Relaxed crystal structures

Cu2SiSeS2 (Cc), relaxed in HSE06:
{"group": "Cc", "cell": {"a": 6.463, "b": 11.393, "c": 6.485, "beta": 107.7}, "sites": [["Si", "4a", 0, 0.0878, 0], ["Cu", "4a", -0.0547, 0.4123, -0.0344], ["Cu", "4a", -0.0139, 0.7426, -0.0351], ["S", "4a", 0.3403, 0.0837, 0.0925], ["Se", "4a", 0.3583, 0.4207, 0.1194], ["S", "4a", 0.3603, 0.7369, 0.0953]]}

Cu4GeSiS6 (Pc), relaxed in HSE06:
{"group": "Pc", "cell": {"a": 6.407, "b": 11.279, "c": 6.373, "beta": 108.14}, "sites": [["Si", "2a", 0, 0.0832, 0], ["Ge", "2a", 0.499, 0.5862, -0.0037], ["Cu", "2a", -0.0256, 0.4103, -0.0257], ["Cu", "2a", 0.4738, 0.9139, -0.0209], ["Cu", "2a", -0.0211, 0.7557, -0.026], ["Cu", "2a", 0.4807, 0.2502, -0.0232], ["S", "2a", 0.3436, 0.0831, 0.0965], ["S", "2a", 0.8575, 0.5842, 0.0935], ["S", "2a", 0.3604, 0.4197, 0.1146], ["S", "2a", 0.8675, 0.9273, 0.1292], ["S", "2a", 0.3576, 0.7434, 0.1005], ["S", "2a", 0.8616, 0.2348, 0.0936]]}

LiCuSnS3 (Cc), relaxed in r2SCAN:
{"group": "Cc", "cell": {"a": 6.739, "b": 11.755, "c": 6.7, "beta": 108.49}, "sites": [["Sn", "4a", 0, 0.0922, 0], ["Li", "4a", -0.0263, 0.4154, -0.0156], ["Cu", "4a", -0.0132, 0.7496, -0.02], ["S", "4a", 0.3708, 0.0911, 0.1072], ["S", "4a", 0.3655, 0.4118, 0.1076], ["S", "4a", 0.3466, 0.7501, 0.1202]]}

Cu3AlSiSe5 (Cc), relaxed in HSE06:
{"group": "Cc", "cell": {"a": 6.743, "b": 19.87, "c": 6.741, "beta": 107.57}, "sites": [["Si", "4a", 0, 0.0507, 0], ["Cu", "4a", 0.0135, 0.2468, -0.0139], ["Cu", "4a", -0.0123, 0.4518, -0.0028], ["Al", "4a", -0.0227, 0.6563, -0.0359], ["Cu", "4a", 0.0128, 0.8491, -0.0124], ["Se", "4a", 0.3565, 0.0537, 0.1094], ["Se", "4a", 0.3835, 0.2514, 0.1131], ["Se", "4a", 0.3766, 0.454, 0.1276], ["Se", "4a", 0.3664, 0.6444, 0.1069], ["Se", "4a", 0.3843, 0.8482, 0.1046]]}

Cu3AlSiSe5 (Cc), relaxed in HSE06:
{"group": "Cc", "cell": {"a": 6.807, "b": 19.669, "c": 6.792, "beta": 109.47}, "sites": [["Si", "4a", 0, 0.0492, 0], ["Al", "4a", -0.0214, 0.2483, -0.0175], ["Cu", "4a", -0.0483, 0.4449, -0.0239], ["Cu", "4a", -0.0323, 0.6513, -0.022], ["Cu", "4a", -0.0162, 0.8558, -0.0135], ["Se", "4a", 0.347, 0.0491, 0.1014], ["Se", "4a", 0.3545, 0.2536, 0.106], ["Se", "4a", 0.3526, 0.4566, 0.1258], ["Se", "4a", 0.3535, 0.6428, 0.1013], ["Se", "4a", 0.3541, 0.8435, 0.1077]]}

Cu4ZnSi2S7 (Cc), relaxed in HSE06:
{"group": "Cc", "cell": {"a": 6.381, "b": 26.351, "c": 6.358, "beta": 107.88}, "sites": [["Si", "4a", 0.0143, 0.0359, 0.0231], ["Cu", "4a", 0.008, 0.1841, -0.0041], ["Si", "4a", 0.008, 0.3197, 0.01], ["Cu", "4a", -0.0072, 0.4609, 0.0038], ["Zn", "4a", 0.0007, 0.6104, 0.0034], ["Cu", "4a", 0.0046, 0.7521, 0.0062], ["Cu", "4a", -0.0026, 0.8937, 0.0013], ["S", "4a", 0.3618, 0.0344, 0.12], ["S", "4a", 0.3887, 0.1801, 0.1543], ["S", "4a", 0.3567, 0.3237, 0.1172], ["S", "4a", 0.3865, 0.4689, 0.1534], ["S", "4a", 0.389, 0.6024, 0.1198], ["S", "4a", 0.3831, 0.7555, 0.1274], ["S", "4a", 0.379, 0.8876, 0.122]]}

LiCu3ZnSi2S7 (Cc), relaxed in r2SCAN:
{"group": "Cc", "cell": {"a": 6.365, "b": 26.275, "c": 6.32, "beta": 107.14}, "sites": [["Si", "4a", 0.0143, 0.0373, 0.0231], ["Cu", "4a", 0.0011, 0.1814, -0.0017], ["Si", "4a", 0.0005, 0.3177, 0.0101], ["Li", "4a", -0.0084, 0.4596, 0.0045], ["Zn", "4a", -0.0042, 0.6127, 0.0017], ["Cu", "4a", 0.0004, 0.7528, 0.0055], ["Cu", "4a", -0.0101, 0.8935, 0.0009], ["S", "4a", 0.3581, 0.0367, 0.1144], ["S", "4a", 0.3806, 0.182, 0.1519], ["S", "4a", 0.3514, 0.3233, 0.1183], ["S", "4a", 0.3938, 0.4684, 0.1541], ["S", "4a", 0.3829, 0.6038, 0.1222], ["S", "4a", 0.3757, 0.7526, 0.1284], ["S", "4a", 0.3676, 0.885, 0.1229]]}

LiCu3MgSi2S7 (Cc), relaxed in r2SCAN:
{"group": "Cc", "cell": {"a": 6.426, "b": 26.406, "c": 6.392, "beta": 107.73}, "sites": [["Si", "4a", 0.0143, 0.036, 0.0231], ["Cu", "4a", -0.0108, 0.1823, -0.0076], ["Si", "4a", -0.0126, 0.3163, 0.0064], ["Li", "4a", -0.0109, 0.4579, 0.0031], ["Mg", "4a", -0.0073, 0.6135, 0.0028], ["Cu", "4a", -0.0064, 0.7541, 0.0059], ["Cu", "4a", -0.0208, 0.8928, -0.0024], ["S", "4a", 0.3553, 0.034, 0.1156], ["S", "4a", 0.3678, 0.1853, 0.1538], ["S", "4a", 0.3382, 0.3237, 0.1155], ["S", "4a", 0.3916, 0.4683, 0.155], ["S", "4a", 0.3906, 0.6026, 0.1211], ["S", "4a", 0.367, 0.752, 0.1312], ["S", "4a", 0.3557, 0.8838, 0.1111]]}

Cu4BeSi2S7 (Cc), relaxed in HSE06:
{"group": "Cc", "cell": {"a": 6.247, "b": 26.024, "c": 6.214, "beta": 106.96}, "sites": [["Si", "4a", 0.0143, 0.0383, 0.0231], ["Cu", "4a", 0.0211, 0.182, 0.0066], ["Si", "4a", 0.0197, 0.3219, 0.0172], ["Cu", "4a", -0.0076, 0.4628, 0.0104], ["Be", "4a", 0.0044, 0.6085, 0.0083], ["Cu", "4a", 0.0042, 0.7477, 0.0061], ["Cu", "4a", 0.0105, 0.8937, 0.0037], ["S", "4a", 0.3695, 0.0399, 0.1186], ["S", "4a", 0.4037, 0.1723, 0.1532], ["S", "4a", 0.3716, 0.3223, 0.1215], ["S", "4a", 0.3915, 0.469, 0.1518], ["S", "4a", 0.3652, 0.6033, 0.1187], ["S", "4a", 0.3878, 0.7558, 0.1226], ["S", "4a", 0.3949, 0.8891, 0.1557]]}

LiCu3BeSi2SeS6 (Cc), relaxed in HSE06:
{"group": "Cc", "cell": {"a": 6.282, "b": 26.518, "c": 6.276, "beta": 106.21}, "sites": [["Si", "4a", 0.0143, 0.0424, 0.0231], ["Cu", "4a", 0.0252, 0.1828, 0.0077], ["Si", "4a", 0.0237, 0.3199, 0.0206], ["Li", "4a", -0.0377, 0.4618, 0.0069], ["Be", "4a", 0.0036, 0.6121, 0.0101], ["Cu", "4a", 0.0105, 0.7479, 0.0069], ["Cu", "4a", 0.0213, 0.8875, -0.0055], ["S", "4a", 0.3636, 0.044, 0.1123], ["S", "4a", 0.4076, 0.1745, 0.1598], ["S", "4a", 0.3734, 0.3206, 0.1245], ["Se", "4a", 0.3881, 0.4673, 0.1397], ["S", "4a", 0.3638, 0.6061, 0.1183], ["S", "4a", 0.3922, 0.7549, 0.1269], ["S", "4a", 0.3985, 0.885, 0.161]]}

LiCu3ZnSi2S7 (Cc), relaxed in r2SCAN:
{"group": "Cc", "cell": {"a": 6.316, "b": 26.586, "c": 6.297, "beta": 106.56}, "sites": [["Si", "4a", 0.0143, 0.035, 0.0231], ["Li", "4a", 0.0026, 0.184, 0.0059], ["Si", "4a", 0.01, 0.3217, 0.009], ["Cu", "4a", 0.0001, 0.4624, 0.0057], ["Zn", "4a", -0.0013, 0.6093, 0.0018], ["Cu", "4a", 0.0039, 0.7522, 0.0051], ["Cu", "4a", 0.0006, 0.8942, 0.007], ["S", "4a", 0.3647, 0.0341, 0.1219], ["S", "4a", 0.3972, 0.1798, 0.1537], ["S", "4a", 0.3591, 0.3238, 0.1133], ["S", "4a", 0.386, 0.4676, 0.1505], ["S", "4a", 0.3854, 0.5999, 0.1281], ["S", "4a", 0.3789, 0.7592, 0.1314], ["S", "4a", 0.3804, 0.8902, 0.1205]]}

LiCu3ZnSi2S7 (Cc), relaxed in HSE06:
{"group": "Cc", "cell": {"a": 6.396, "b": 26.567, "c": 6.337, "beta": 106.66}, "sites": [["Si", "4a", 0.0143, 0.0366, 0.0231], ["Cu", "4a", 0.0045, 0.1839, -0.0067], ["Si", "4a", 0.0008, 0.3186, 0.0091], ["Li", "4a", -0.0097, 0.4596, 0.0009], ["Zn", "4a", -0.0046, 0.6119, -0.0002], ["Cu", "4a", 0.0002, 0.7527, 0.0045], ["Cu", "4a", -0.0074, 0.8927, -0.0023], ["S", "4a", 0.3554, 0.0359, 0.1119], ["S", "4a", 0.3839, 0.1809, 0.1539], ["S", "4a", 0.3474, 0.3236, 0.1146], ["S", "4a", 0.3936, 0.4694, 0.1575], ["S", "4a", 0.3823, 0.6021, 0.1174], ["S", "4a", 0.3765, 0.7545, 0.1261], ["S", "4a", 0.3705, 0.8855, 0.1211]]}

LiCu3ZnSi2S7 (P1), relaxed in HSE06:
{"group": "P1", "cell": {"a": 6.445, "b": 5.374, "c": 8.233, "alpha": 89.82, "beta": 98.06, "gamma": 114.46}, "sites": [["Zn", "1a", 0, 0, 0], ["Cu", "1a", 0.4257, 0.7183, 0.137], ["Si", "1a", 0.8542, 0.4139, 0.282], ["Li", "1a", 0.2921, 0.1572, 0.4405], ["Cu", "1a", 0.7178, 0.8759, 0.56], ["Si", "1a", 0.1468, 0.5647, 0.7141], ["Cu", "1a", 0.5754, 0.2948, 0.8545], ["S", "1a", 0.1323, 0.3376, 0.2193], ["S", "1a", 0.5826, 0.0635, 0.3426], ["S", "1a", -0.0083, 0.7138, 0.4988], ["S", "1a", 0.4264, 0.5014, 0.6526], ["S", "1a", 0.8719, 0.2047, 0.7769], ["S", "1a", 0.2797, 0.8827, 0.9066], ["S", "1a", 0.7201, 0.5979, 0.0876]]}

LiCu3ZnSi2S7 (Cc), relaxed in HSE06:
{"group": "Cc", "cell": {"a": 16.334, "b": 6.47, "c": 9.757, "beta": 92.85}, "sites": [["Zn", "4a", 0, 0.3624, 0], ["Si", "4a", 0.8566, 0.3348, 0.2784], ["Li", "4a", 0.7173, 0.3345, 0.5722], ["Cu", "4a", 0.5705, 0.3265, 0.858], ["Cu", "4a", 0.4301, 0.3254, 0.1564], ["Cu", "4a", 0.2867, 0.3144, 0.4428], ["Si", "4a", 0.1433, 0.3297, 0.7102], ["S", "4a", 0.1094, 0.3597, 0.1679], ["S", "4a", 0.9511, 0.3086, 0.4381], ["S", "4a", 0.8231, 0.3564, 0.7453], ["S", "4a", 0.6717, 0.3244, 0.0308], ["S", "4a", 0.5456, 0.3245, 0.307], ["S", "4a", 0.3948, 0.3308, 0.6028], ["S", "4a", 0.2526, 0.3422, 0.8558]]}
